Relaxed structures from a DFT study of the ligand transfer F* + SiCl2(CH3)2 → Cl* + SiFCl(CH3)2, which hands Cl to a top Zn atom (originally bonded to 4 F and 1 O) on fluorinated wurtzite ZnO(10-10), with 11.9 F per nm²

They can include metastable forms and reference structures, such as a clean host or a free molecule. Learned potentials proposed many of the starting structures, and made any amorphous part.

A slab (C2Cl2F32H6O48SiZn64), relaxed in r2SCAN+rVV10 with the first 72 atoms held:
155
Lattice="12.232 0 0 -5.4269 10.9622 0 0 0 30" pbc="T T F"
F 7.604 2.604 6
F 3.189 5.344 6
F -1.225 8.085 6
F 6.592 10.825 6
F 5.708 0.108 6.566
F 1.293 2.848 6.566
F 9.11 5.589 6.566
F 4.696 8.329 6.566
Zn 0.763 1.065 7.164
Zn 8.58 3.806 7.164
Zn 4.166 6.546 7.164
Zn -0.249 9.287 7.164
Zn 6.806 1.475 7.353
Zn 2.391 4.216 7.353
Zn -2.023 6.957 7.353
Zn 5.794 9.697 7.353
O 2.419 0.333 7.753
O 10.237 3.073 7.753
O 5.822 5.814 7.753
O 1.407 8.554 7.753
F 8.484 0.379 7.923
F 4.069 3.119 7.923
F -0.345 5.86 7.923
F 7.472 8.6 7.923
O 11.643 0.29 8.563
Zn 10.093 1.431 8.645
O 7.228 3.031 8.563
Zn 5.678 4.171 8.645
O 2.813 5.771 8.563
Zn 1.264 6.912 8.645
O -1.601 8.512 8.563
Zn -3.151 9.652 8.645
Zn 3.641 1.34 8.679
Zn -0.774 4.081 8.679
Zn 7.043 6.822 8.679
Zn 2.629 9.562 8.679
F 5.519 0.695 8.988
F 1.105 3.436 8.988
F 8.922 6.176 8.988
F 4.507 8.917 8.988
Zn 12.2 0.006 10.413
Zn 7.785 2.747 10.413
Zn 3.371 5.487 10.413
Zn -1.044 8.228 10.413
O 9.46 1.704 10.505
O 5.045 4.444 10.505
O 0.63 7.185 10.505
O -3.784 9.925 10.505
O 3.331 1.725 10.573
O -1.083 4.466 10.573
O 6.734 7.206 10.573
O 2.319 9.947 10.573
Zn 6.114 0.017 10.766
Zn 1.699 2.757 10.766
Zn -2.716 5.498 10.766
Zn 5.102 8.238 10.766
Zn 9.171 0.023 11.44
Zn 10.832 2.724 11.447
Zn 4.756 2.763 11.44
Zn 0.342 5.504 11.44
Zn 6.417 5.465 11.447
Zn -4.073 8.244 11.44
Zn 2.002 8.205 11.447
Zn -2.412 10.946 11.447
O 0.27 1.677 11.48
O 6.446 1.766 11.519
O 8.087 4.417 11.48
O 2.031 4.507 11.519
O -2.384 7.247 11.519
O 3.673 7.158 11.48
O -0.742 9.898 11.48
O 5.433 9.988 11.519
O 2.481 0.297 13.34
O 8.659 0.388 13.308
Zn 0.801 1.337 13.348
O 10.309 3.034 13.346
O 4.245 3.132 13.31
Zn 8.614 4.045 13.335
O 5.881 5.773 13.342
O -0.156 5.87 13.32
Zn 4.191 6.8 13.347
O 7.663 8.608 13.308
Zn -0.195 9.553 13.341
Zn 6.983 1.41 13.377
Zn 2.563 4.154 13.38
Zn -1.834 6.894 13.376
O 1.476 8.503 13.353
Zn 5.987 9.626 13.364
Zn 7.329 6.85 14.037
Zn 2.906 9.596 14.047
Zn 3.91 1.381 14.055
Zn -0.508 4.13 14.084
O 5.55 0.344 14.214
O 1.13 3.084 14.226
O 8.957 5.8 14.166
O 4.545 8.563 14.189
O 11.668 0.336 14.312
O 7.268 3.067 14.348
O 2.839 5.818 14.345
O -1.536 8.56 14.326
Zn 9.994 1.368 14.414
Zn 5.589 4.104 14.419
Zn -3.22 9.577 14.409
Zn 1.156 6.847 14.466
F 3.319 2.023 15.847
F 6.739 7.516 15.819
F 2.302 10.255 15.836
F -1.1 4.806 15.868
Zn 0.075 0.043 16.145
Zn 1.432 2.722 16.125
Zn 9.241 5.422 16.062
Zn 4.871 8.176 16.07
Zn 0.418 10.923 16.106
Zn 7.912 2.794 16.205
Zn 3.484 5.519 16.194
Zn -0.937 8.281 16.207
O -3.796 9.889 16.244
O 9.459 1.643 16.273
O 5.04 4.383 16.271
O 0.61 7.14 16.336
F -2.679 7.295 16.593
F 6.304 1.723 16.898
F 1.87 4.486 16.878
F 5.277 9.948 16.864
O 3.691 7.176 17.045
O 0.287 1.648 17.079
O 8.056 4.451 17.069
O -0.811 9.948 17.066
Zn 9.035 0.074 17.452
Zn 4.636 2.838 17.478
Zn 8.021 8.336 17.46
Zn 6.396 5.19 17.648
Zn 0.202 5.606 17.616
Zn 2.036 7.901 17.626
Zn -2.483 10.719 17.587
Zn 10.85 2.353 17.663
F 3.55 1.479 18.286
F -0.735 4.067 18.277
F 6.935 6.969 18.263
F 2.524 9.678 18.268
F 9.862 1.16 18.826
F 5.463 3.962 18.825
F -3.431 9.513 18.806
F 1.314 6.599 18.863
Cl -1.75 6.733 19.231
H -0.344 9.637 19.502
H 1.028 8.781 20.231
C 0.021 9.154 20.413
Si -1.098 7.789 20.941
H -3.217 8.975 21.152
H 0.078 9.907 21.204
C -2.647 8.302 21.794
H -3.265 7.437 22.034
Cl -0.082 6.436 22.092
H -2.401 8.819 22.724

A slab (C2Cl2F32H6O48SiZn64), relaxed in r2SCAN+rVV10 with the first 72 atoms held:
155
Lattice="12.232 0 0 -5.4269 10.9622 0 0 0 30" pbc="T T F"
F 7.604 2.604 6
F 3.189 5.344 6
F -1.225 8.085 6
F 6.592 10.825 6
F 5.708 0.108 6.566
F 1.293 2.848 6.566
F 9.11 5.589 6.566
F 4.696 8.329 6.566
Zn 0.763 1.065 7.164
Zn 8.58 3.806 7.164
Zn 4.166 6.546 7.164
Zn -0.249 9.287 7.164
Zn 6.806 1.475 7.353
Zn 2.391 4.216 7.353
Zn -2.023 6.957 7.353
Zn 5.794 9.697 7.353
O 2.419 0.333 7.753
O 10.237 3.073 7.753
O 5.822 5.814 7.753
O 1.407 8.554 7.753
F 8.484 0.379 7.923
F 4.069 3.119 7.923
F -0.345 5.86 7.923
F 7.472 8.6 7.923
O 11.643 0.29 8.563
Zn 10.093 1.431 8.645
O 7.228 3.031 8.563
Zn 5.678 4.171 8.645
O 2.813 5.771 8.563
Zn 1.264 6.912 8.645
O -1.601 8.512 8.563
Zn -3.151 9.652 8.645
Zn 3.641 1.34 8.679
Zn -0.774 4.081 8.679
Zn 7.043 6.822 8.679
Zn 2.629 9.562 8.679
F 5.519 0.695 8.988
F 1.105 3.436 8.988
F 8.922 6.176 8.988
F 4.507 8.917 8.988
Zn 12.2 0.006 10.413
Zn 7.785 2.747 10.413
Zn 3.371 5.487 10.413
Zn -1.044 8.228 10.413
O 9.46 1.704 10.505
O 5.045 4.444 10.505
O 0.63 7.185 10.505
O -3.784 9.925 10.505
O 3.331 1.725 10.573
O -1.083 4.466 10.573
O 6.734 7.206 10.573
O 2.319 9.947 10.573
Zn 6.114 0.017 10.766
Zn 1.699 2.757 10.766
Zn -2.716 5.498 10.766
Zn 5.102 8.238 10.766
Zn 9.171 0.023 11.44
Zn 10.832 2.724 11.447
Zn 4.756 2.763 11.44
Zn 0.342 5.504 11.44
Zn 6.417 5.465 11.447
Zn -4.073 8.244 11.44
Zn 2.002 8.205 11.447
Zn -2.412 10.946 11.447
O 0.27 1.677 11.48
O 6.446 1.766 11.519
O 8.087 4.417 11.48
O 2.031 4.507 11.519
O -2.384 7.247 11.519
O 3.673 7.158 11.48
O -0.742 9.898 11.48
O 5.433 9.988 11.519
O 2.482 0.291 13.344
O 8.667 0.388 13.308
Zn 0.801 1.327 13.346
O 10.306 3.037 13.346
O 4.246 3.134 13.309
Zn 8.615 4.056 13.339
O 5.879 5.772 13.34
O -0.153 5.867 13.322
Zn 4.192 6.802 13.348
O 7.659 8.607 13.31
Zn -0.202 9.552 13.342
Zn 6.996 1.419 13.37
Zn 2.565 4.154 13.38
Zn -1.836 6.885 13.371
O 1.475 8.505 13.354
Zn 5.981 9.624 13.369
Zn 3.914 1.378 14.048
Zn 7.32 6.853 14.043
Zn 2.906 9.598 14.048
Zn -0.501 4.122 14.074
O 5.56 0.352 14.185
O 1.135 3.077 14.219
O 8.953 5.808 14.184
O 4.542 8.56 14.202
O 11.67 0.334 14.318
O 7.27 3.073 14.35
O 2.839 5.818 14.347
O -1.546 8.55 14.314
Zn 9.999 1.369 14.416
Zn 5.586 4.106 14.42
Zn -3.223 9.576 14.423
Zn 1.16 6.851 14.464
F 3.338 2.044 15.837
F 6.714 7.483 15.831
F 2.311 10.278 15.833
F -1.099 4.797 15.861
Zn 1.445 2.693 16.112
Zn 9.241 5.437 16.077
Zn 4.845 8.168 16.089
Zn 0.436 10.957 16.081
Zn 0.076 0.031 16.155
Zn 7.915 2.804 16.204
Zn 3.482 5.527 16.198
Zn -0.93 8.287 16.186
O 9.458 1.648 16.273
O 5.039 4.391 16.272
O 0.603 7.135 16.336
O -3.812 9.859 16.258
F -2.629 7.276 16.691
F 6.304 1.741 16.904
F 1.87 4.468 16.86
F 5.272 9.941 16.868
O -0.852 9.991 16.948
O 0.28 1.649 17.072
O 8.06 4.455 17.081
O 3.65 7.179 17.065
Zn 9.037 0.076 17.453
Zn 4.622 2.837 17.476
Zn 0.196 5.565 17.537
Zn 8.012 8.317 17.469
Zn 6.392 5.184 17.649
Zn -2.475 10.689 17.637
Zn 10.844 2.359 17.653
Zn 1.997 7.891 17.692
F 3.519 1.487 18.282
F -0.766 4.079 18.272
F 6.92 6.961 18.278
F 2.534 9.675 18.265
F 9.873 1.159 18.826
F 5.438 3.967 18.827
F -3.45 9.492 18.826
F 1.241 6.533 18.858
Cl -1.936 6.558 19.486
Cl -0.117 9.325 19.958
Si -1.126 7.818 20.938
H -3.2 9.079 21.189
H 0.848 6.426 21.282
C 0.074 6.835 21.931
C -2.534 8.551 21.872
H -0.435 6.012 22.437
H -3.1 7.77 22.384
H -2.161 9.257 22.617
H 0.547 7.469 22.684

A slab (C2Cl2F32H6O48SiZn64), relaxed in r2SCAN+rVV10 with the first 72 atoms held:
155
Lattice="12.232 0 0 -5.4269 10.9622 0 0 0 30" pbc="T T F"
F 7.604 2.604 6
F 3.189 5.344 6
F -1.225 8.085 6
F 6.592 10.825 6
F 5.708 0.108 6.566
F 1.293 2.848 6.566
F 9.11 5.589 6.566
F 4.696 8.329 6.566
Zn 0.763 1.065 7.164
Zn 8.58 3.806 7.164
Zn 4.166 6.546 7.164
Zn -0.249 9.287 7.164
Zn 6.806 1.475 7.353
Zn 2.391 4.216 7.353
Zn -2.023 6.957 7.353
Zn 5.794 9.697 7.353
O 2.419 0.333 7.753
O 10.237 3.073 7.753
O 5.822 5.814 7.753
O 1.407 8.554 7.753
F 8.484 0.379 7.923
F 4.069 3.119 7.923
F -0.345 5.86 7.923
F 7.472 8.6 7.923
O 11.643 0.29 8.563
Zn 10.093 1.431 8.645
O 7.228 3.031 8.563
Zn 5.678 4.171 8.645
O 2.813 5.771 8.563
Zn 1.264 6.912 8.645
O -1.601 8.512 8.563
Zn -3.151 9.652 8.645
Zn 3.641 1.34 8.679
Zn -0.774 4.081 8.679
Zn 7.043 6.822 8.679
Zn 2.629 9.562 8.679
F 5.519 0.695 8.988
F 1.105 3.436 8.988
F 8.922 6.176 8.988
F 4.507 8.917 8.988
Zn 12.2 0.006 10.413
Zn 7.785 2.747 10.413
Zn 3.371 5.487 10.413
Zn -1.044 8.228 10.413
O 9.46 1.704 10.505
O 5.045 4.444 10.505
O 0.63 7.185 10.505
O -3.784 9.925 10.505
O 3.331 1.725 10.573
O -1.083 4.466 10.573
O 6.734 7.206 10.573
O 2.319 9.947 10.573
Zn 6.114 0.017 10.766
Zn 1.699 2.757 10.766
Zn -2.716 5.498 10.766
Zn 5.102 8.238 10.766
Zn 9.171 0.023 11.44
Zn 10.832 2.724 11.447
Zn 4.756 2.763 11.44
Zn 0.342 5.504 11.44
Zn 6.417 5.465 11.447
Zn -4.073 8.244 11.44
Zn 2.002 8.205 11.447
Zn -2.412 10.946 11.447
O 0.27 1.677 11.48
O 6.446 1.766 11.519
O 8.087 4.417 11.48
O 2.031 4.507 11.519
O -2.384 7.247 11.519
O 3.673 7.158 11.48
O -0.742 9.898 11.48
O 5.433 9.988 11.519
O 2.481 0.294 13.343
O 8.663 0.388 13.309
Zn 0.797 1.326 13.348
O 10.298 3.033 13.342
O 4.251 3.129 13.309
Zn 8.613 4.066 13.347
O 5.883 5.775 13.342
O -0.162 5.876 13.3
Zn 4.198 6.806 13.348
O 1.47 8.516 13.342
O 7.652 8.61 13.309
Zn -0.213 9.549 13.345
Zn 6.985 1.409 13.377
Zn 2.573 4.149 13.376
Zn -1.846 6.886 13.377
Zn 5.975 9.63 13.375
Zn -0.497 4.12 14.037
Zn 3.912 1.379 14.054
Zn 7.317 6.858 14.053
Zn 2.903 9.598 14.05
O 5.549 0.34 14.214
O 1.137 3.08 14.213
O 8.949 5.817 14.209
O 4.54 8.56 14.211
O 11.677 0.333 14.337
O 7.262 3.073 14.34
O 2.846 5.814 14.339
O -1.566 8.557 14.33
Zn 9.998 1.366 14.422
Zn 5.584 4.109 14.424
Zn 1.167 6.847 14.421
Zn -3.246 9.588 14.422
F 3.317 2.057 15.832
F -1.079 4.848 15.788
F 6.724 7.529 15.834
F 2.302 10.251 15.835
Zn 1.432 2.71 16.111
Zn 9.266 5.432 16.107
Zn 4.843 8.182 16.105
Zn 0.422 10.923 16.108
Zn 0.081 0.055 16.191
Zn 7.898 2.796 16.195
Zn 3.482 5.538 16.194
Zn -0.931 8.279 16.181
O 9.436 1.64 16.27
O 5.029 4.395 16.273
O 0.619 7.14 16.271
O -3.8 9.874 16.272
F -2.564 7.231 16.835
F 6.282 1.733 16.882
F 1.859 4.484 16.891
F 5.269 9.956 16.882
O 0.233 1.704 17.07
O 8.051 4.448 17.068
O 3.632 7.191 17.065
O -0.781 9.923 17.072
Zn 9.019 0.083 17.47
Zn 4.614 2.834 17.475
Zn 0.196 5.581 17.481
Zn 8.02 8.31 17.474
Zn 1.972 7.924 17.64
Zn 10.799 2.402 17.669
Zn 6.391 5.17 17.662
Zn -2.443 10.652 17.655
F -0.966 4.219 18.171
F 3.516 1.467 18.256
F 6.921 6.95 18.267
F 2.491 9.694 18.271
F 9.836 1.194 18.827
F 5.436 3.95 18.823
F 1 6.73 18.826
F -3.4 9.437 18.827
H -1.464 6.984 19.281
H -2.629 5.659 19.559
C -2.139 6.524 20.009
H -2.897 7.266 20.272
Cl 0.041 4.439 21.119
H 0.615 7.707 21.423
Si -1.174 6.056 21.521
C -0.128 7.428 22.172
H -0.741 8.301 22.402
Cl -2.515 5.46 22.962
H 0.393 7.122 23.08
